Relaxed point defects in MnAg3Ta2Cs6Te12 (Fddd)

Each is one defect in a periodic cell, named by the atoms that it adds and removes. Nearby atoms may have rearranged, and its site needn't be the most stable one. Unless it was free, the lattice is the bulk crystal's, which may come from another functional.

One Ag vacancy (Ag11Cs24Mn4Ta8Te48, net moment 1 μB), relaxed in r2SCAN+rVV10:
95
Lattice="0 14.885 0 0 -7.4425 13.1567 19.3575 -14.885 0" pbc="T T T"
Cs 13.727 -9.197 1.518
Cs 10.422 -1.926 1.491
Cs 16.909 -1.904 1.538
Cs 4.083 -1.642 1.533
Cs 0.89 5.422 1.504
Cs 7.229 5.515 1.549
Te 16.767 -11.509 1.728
Te 17.15 -7.08 1.713
Te 7.067 -4.071 1.721
Te 0.889 0.415 1.709
Te 7.335 0.533 1.748
Te 10.627 -7.026 1.784
Te 13.533 -4.167 1.78
Te 13.835 0.313 1.755
Te 10.398 3.465 1.794
Te 4.153 7.728 1.772
Te 0.718 10.881 1.779
Te 4.106 2.804 1.87
Ta 15.297 -13.024 3.289
Ag 18.5 -13.024 3.289
Ta 5.605 -5.582 3.289
Ag 8.803 -5.582 3.289
Mn 12.066 -5.582 3.289
Ag 15.397 -5.582 3.289
Ta 18.619 -5.582 3.289
Mn 2.241 1.861 3.289
Ta 8.94 1.861 3.289
Ag 12.113 1.861 3.289
Ag 2.435 9.303 3.289
Te 4.106 0.917 4.709
Te 13.835 -11.477 4.823
Te 13.533 -6.997 4.798
Te 10.627 -4.137 4.794
Te 4.153 -4.007 4.807
Te 10.398 0.256 4.784
Te 7.335 3.188 4.83
Te 0.718 7.725 4.8
Te 16.767 -14.54 4.851
Te 7.067 -7.093 4.857
Te 17.15 -4.084 4.866
Te 0.889 3.307 4.87
Cs 16.909 -9.26 5.04
Cs 7.229 -1.794 5.029
Cs 4.083 5.363 5.045
Cs 10.422 -9.237 5.087
Cs 13.727 -1.967 5.061
Cs 0.89 -1.701 5.074
Cs 15.313 -12.94 8.088
Cs 18.574 -5.7 8.088
Cs 12.082 -5.568 8.115
Cs 5.63 -5.485 8.082
Cs 8.893 1.737 8.072
Cs 2.412 1.884 8.156
Te 18.662 -15.19 8.338
Te 11.914 -10.808 8.299
Te 2.231 -3.37 8.3
Te 15.213 -3.421 8.344
Te 8.694 -3.266 8.34
Te 12.275 -0.365 8.294
Te 2.607 7.054 8.268
Te 18.375 -10.714 8.353
Te 15.472 -7.861 8.364
Te 8.981 -7.737 8.35
Te 5.782 -0.421 8.356
Te 5.542 4.006 8.361
Ag 16.936 -16.746 9.868
Ag 7.262 -9.303 9.868
Ta 10.443 -9.303 9.868
Ag 13.646 -9.303 9.868
Mn 16.913 -9.303 9.868
Ta 0.762 -1.861 9.868
Ag 3.962 -1.861 9.868
Mn 7.23 -1.861 9.868
Ag 10.534 -1.861 9.868
Ta 13.75 -1.861 9.868
Ag 0.868 5.582 9.868
Ta 4.081 5.582 9.868
Te 18.662 -18.302 11.397
Te 15.213 -15.185 11.391
Te 8.981 -10.869 11.385
Te 15.472 -10.745 11.371
Te 18.375 -7.892 11.382
Te 11.914 -7.798 11.436
Te 5.542 -7.727 11.374
Te 12.275 -3.356 11.441
Te 5.782 -3.301 11.379
Te 8.694 -0.456 11.395
Te 2.231 -0.351 11.435
Te 2.607 4.11 11.467
Cs 12.082 -13.038 11.62
Cs 18.574 -12.906 11.647
Cs 15.313 -5.666 11.647
Cs 2.412 -5.605 11.579
Cs 8.893 -5.458 11.663
Cs 5.63 1.764 11.653
